Relaxed structures from a DFT study of Mg at the Σ5 (310)[001] symmetric tilt grain boundary in fcc Cu

They can include metastable forms and reference structures, such as a clean host or a free molecule. Learned potentials proposed many of the starting structures, and made any amorphous part.

A bicrystal and its third vector (Cu159Mg), relaxed in r2SCAN:
160
Lattice="7.1513 5.6536 0 -7.1513 5.6536 0 0 0 23.1957" pbc="T T T"
Cu 0.898 0.908 0
Cu -4.467 4.725 0
Cu -0.891 4.725 0
Cu 2.684 4.726 0
Cu -2.679 6.561 0
Cu 0.895 6.562 0
Cu 4.473 6.563 0
Cu -0.89 10.38 0
Cu -2.679 3.142 1.143
Cu 0.897 3.142 1.144
Cu -2.679 8.795 1.144
Cu 0.897 8.795 1.144
Cu -0.89 1.414 1.552
Cu -4.466 7.068 1.554
Cu -0.891 7.068 1.554
Cu 2.684 7.068 1.552
Cu -6.254 5.365 2.09
Cu -2.679 5.365 2.09
Cu 0.895 5.365 2.09
Cu 4.472 5.365 2.088
Cu -4.466 3.705 2.692
Cu -0.891 3.705 2.692
Cu 2.684 3.705 2.692
Cu -0.89 9.359 2.692
Cu 0.896 1.963 3.275
Cu -2.68 7.615 3.277
Cu 0.896 7.616 3.275
Cu 4.472 7.616 3.274
Cu -4.466 5.939 3.811
Cu -0.892 5.939 3.811
Cu 2.683 5.94 3.807
Cu 6.261 5.94 3.807
Cu -2.679 4.245 4.369
Cu 0.894 4.246 4.37
Cu 4.472 4.246 4.364
Cu 0.899 9.9 4.37
Cu -0.894 2.547 4.948
Cu 2.684 2.545 4.948
Cu -0.89 8.199 4.948
Cu 2.687 8.201 4.948
Cu 0.896 0.846 5.511
Cu -2.68 6.497 5.516
Cu 0.896 6.499 5.511
Cu 4.472 6.497 5.509
Cu -4.46 4.81 6.068
Cu -0.897 4.81 6.068
Cu 2.688 4.809 6.057
Cu -0.893 10.462 6.057
Cu -2.68 3.111 6.632
Cu 0.892 3.109 6.625
Cu -2.68 8.762 6.62
Cu 0.901 8.762 6.624
Cu -0.901 1.405 7.201
Cu -4.463 7.064 7.208
Cu -0.895 7.064 7.208
Cu 2.694 7.059 7.201
Cu -6.255 5.368 7.753
Cu -2.679 5.377 7.79
Cu 0.896 5.368 7.753
Cu 4.472 5.359 7.771
Cu -4.458 3.689 8.309
Cu -0.9 3.689 8.309
Cu 2.686 3.694 8.291
Cu -0.893 9.347 8.291
Cu 0.882 1.946 8.863
Cu -2.679 7.632 8.897
Cu 0.91 7.6 8.863
Cu 4.472 7.593 8.893
Cu 2.689 5.931 9.481
Cu 6.255 5.93 9.482
Cu -4.476 5.953 9.495
Cu -0.881 5.954 9.496
Cu -2.679 4.213 10.045
Cu 0.883 4.261 9.991
Cu 0.91 9.914 9.992
Cu 4.472 4.232 10.068
Cu -0.877 2.485 10.447
Cu 2.608 2.562 10.434
Cu 2.669 8.139 10.447
Cu -0.816 8.216 10.434
Cu 0.942 0.93 11.596
Cu -4.504 4.682 11.596
Cu -0.853 4.682 11.596
Cu 2.645 4.775 11.596
Mg -2.678 6.641 11.598
Cu 0.851 6.583 11.596
Cu 4.472 6.576 11.596
Cu -0.852 10.429 11.596
Cu -0.876 2.485 12.749
Cu 2.671 8.139 12.748
Cu 2.61 2.562 12.761
Cu -0.815 8.216 12.762
Cu -2.678 4.212 13.147
Cu 4.473 4.232 13.123
Cu 0.884 4.26 13.2
Cu 0.911 9.915 13.2
Cu 2.69 5.929 13.712
Cu 6.256 5.929 13.713
Cu -4.476 5.953 13.698
Cu -0.881 5.953 13.698
Cu 0.883 1.947 14.331
Cu -2.678 7.633 14.297
Cu 0.913 7.6 14.331
Cu 4.473 7.594 14.3
Cu -4.458 3.69 14.886
Cu -0.899 3.69 14.886
Cu 2.686 3.694 14.904
Cu -0.892 9.348 14.904
Cu -6.254 5.369 15.44
Cu -2.679 5.377 15.403
Cu 0.898 5.369 15.44
Cu 4.473 5.359 15.422
Cu -0.9 1.406 15.993
Cu -4.463 7.064 15.986
Cu -0.894 7.064 15.985
Cu 2.695 7.059 15.993
Cu -2.678 3.112 16.561
Cu 0.893 3.11 16.57
Cu -2.678 8.762 16.574
Cu 0.902 8.763 16.57
Cu -4.461 4.811 17.127
Cu -0.897 4.811 17.127
Cu 2.687 4.809 17.138
Cu -0.894 10.463 17.138
Cu 0.898 0.846 17.682
Cu -2.678 6.497 17.677
Cu 0.897 6.499 17.682
Cu 4.473 6.497 17.684
Cu -0.894 2.547 18.247
Cu 2.684 2.546 18.247
Cu -0.891 8.199 18.247
Cu 2.687 8.201 18.247
Cu -2.679 4.246 18.825
Cu 0.895 4.247 18.825
Cu 4.473 4.247 18.831
Cu 0.899 9.901 18.825
Cu -4.466 5.939 19.385
Cu -0.892 5.939 19.384
Cu 2.684 5.94 19.388
Cu 6.261 5.94 19.388
Cu 0.897 1.963 19.919
Cu -2.678 7.616 19.918
Cu 0.897 7.617 19.918
Cu 4.473 7.616 19.921
Cu -4.467 3.705 20.504
Cu -0.892 3.705 20.504
Cu 2.683 3.705 20.504
Cu -0.89 9.359 20.504
Cu -6.253 5.366 21.105
Cu -2.678 5.366 21.104
Cu 0.896 5.366 21.105
Cu 4.473 5.366 21.107
Cu -0.89 1.414 21.643
Cu -4.466 7.068 21.641
Cu -0.891 7.068 21.641
Cu 2.684 7.068 21.643
Cu -2.679 3.142 22.051
Cu 0.897 3.142 22.051
Cu -2.679 8.795 22.051
Cu 0.897 8.795 22.051

A bicrystal and its third vector (Cu79Mg), relaxed in r2SCAN:
80
Lattice="3.5757 5.6536 0 -3.5757 5.6536 0 0 0.0001 23.2493" pbc="T T T"
Cu -0.891 4.723 0.002
Cu 2.683 4.722 0.001
Cu -2.68 6.56 0.001
Cu 0.896 6.56 0.001
Cu 0.896 3.139 1.145
Cu 0.896 8.793 1.145
Cu -0.892 1.412 1.555
Cu -0.892 7.066 1.555
Cu -2.68 5.364 2.09
Cu 0.896 5.364 2.09
Cu -0.891 3.704 2.694
Cu -0.893 9.358 2.694
Cu 0.896 1.961 3.278
Cu 0.896 7.617 3.28
Cu -0.891 5.94 3.811
Cu 2.683 5.94 3.811
Cu -2.68 4.247 4.369
Cu 0.896 4.248 4.373
Cu -0.889 2.547 4.952
Cu -0.894 8.2 4.952
Cu -2.68 6.495 5.516
Cu 0.896 6.501 5.518
Cu -0.893 4.812 6.066
Cu 2.685 4.812 6.066
Cu 0.896 3.107 6.634
Cu 0.896 8.773 6.62
Cu -0.882 1.408 7.208
Cu -0.901 7.061 7.208
Cu -2.68 5.379 7.786
Cu 0.896 5.36 7.763
Cu -0.893 3.696 8.306
Cu -0.891 9.349 8.306
Cu 0.896 7.617 8.828
Cu 0.896 1.949 8.919
Cu -0.838 5.946 9.506
Cu 2.63 5.946 9.506
Cu 0.896 4.187 10.034
Cu -2.68 4.306 10.032
Cu -1 2.54 10.452
Cu -0.784 8.194 10.452
Cu -0.851 4.707 11.626
Cu 2.643 4.707 11.626
Cu 0.896 6.56 11.626
Mg -2.68 6.673 11.626
Cu -1 2.54 12.799
Cu -0.784 8.194 12.799
Cu 0.896 4.188 13.218
Cu -2.68 4.306 13.219
Cu -0.839 5.946 13.745
Cu 2.63 5.946 13.745
Cu 0.896 1.949 14.332
Cu 0.896 7.617 14.423
Cu -0.893 3.696 14.946
Cu -0.891 9.35 14.946
Cu -2.68 5.379 15.466
Cu 0.896 5.36 15.489
Cu -0.883 1.408 16.044
Cu -0.901 7.061 16.044
Cu 0.896 3.108 16.617
Cu 0.896 8.773 16.632
Cu -0.893 4.812 17.186
Cu 2.685 4.812 17.186
Cu -2.68 6.496 17.735
Cu 0.896 6.501 17.733
Cu -0.889 2.547 18.3
Cu -0.895 8.201 18.3
Cu -2.68 4.248 18.882
Cu 0.896 4.249 18.878
Cu -0.891 5.941 19.441
Cu 2.683 5.941 19.44
Cu 0.896 1.962 19.973
Cu 0.896 7.617 19.972
Cu -0.891 3.704 20.557
Cu -0.893 9.358 20.557
Cu -2.68 5.364 21.161
Cu 0.896 5.364 21.161
Cu -0.892 1.413 21.696
Cu -0.892 7.066 21.697
Cu 0.896 3.14 22.106
Cu 0.896 8.793 22.106

A bicrystal and its third vector (Cu39Mg), relaxed in r2SCAN:
40
Lattice="3.5757 0 0 0 5.6536 0 0 0.0001 23.3461" pbc="T T T"
Cu 0.895 0.902 -0.001
Cu 2.683 4.715 0
Cu 0.895 3.137 1.144
Cu 2.683 1.413 1.553
Cu 0.895 5.365 2.09
Cu 2.683 3.704 2.693
Cu 0.895 1.964 3.282
Cu 2.683 0.288 3.811
Cu 0.895 4.251 4.371
Cu 2.683 2.55 4.957
Cu 0.895 0.848 5.521
Cu 2.683 4.817 6.068
Cu 0.895 3.119 6.631
Cu 2.683 1.412 7.215
Cu 0.895 5.376 7.782
Cu 2.683 3.703 8.305
Cu 0.895 1.966 8.884
Cu 2.683 0.294 9.516
Cu 0.895 4.252 10.044
Cu 2.683 2.572 10.462
Mg 0.895 0.979 11.672
Cu 2.683 4.674 11.673
Cu 2.683 2.572 12.884
Cu 0.895 4.252 13.302
Cu 2.683 0.294 13.829
Cu 0.895 1.966 14.461
Cu 2.683 3.703 15.04
Cu 0.895 5.376 15.563
Cu 2.683 1.412 16.131
Cu 0.895 3.119 16.714
Cu 2.683 4.818 17.277
Cu 0.895 0.848 17.824
Cu 2.683 2.551 18.388
Cu 0.895 4.251 18.974
Cu 2.683 0.289 19.534
Cu 0.895 1.965 20.064
Cu 2.683 3.704 20.652
Cu 0.895 5.366 21.255
Cu 2.683 1.414 21.792
Cu 0.895 3.138 22.202
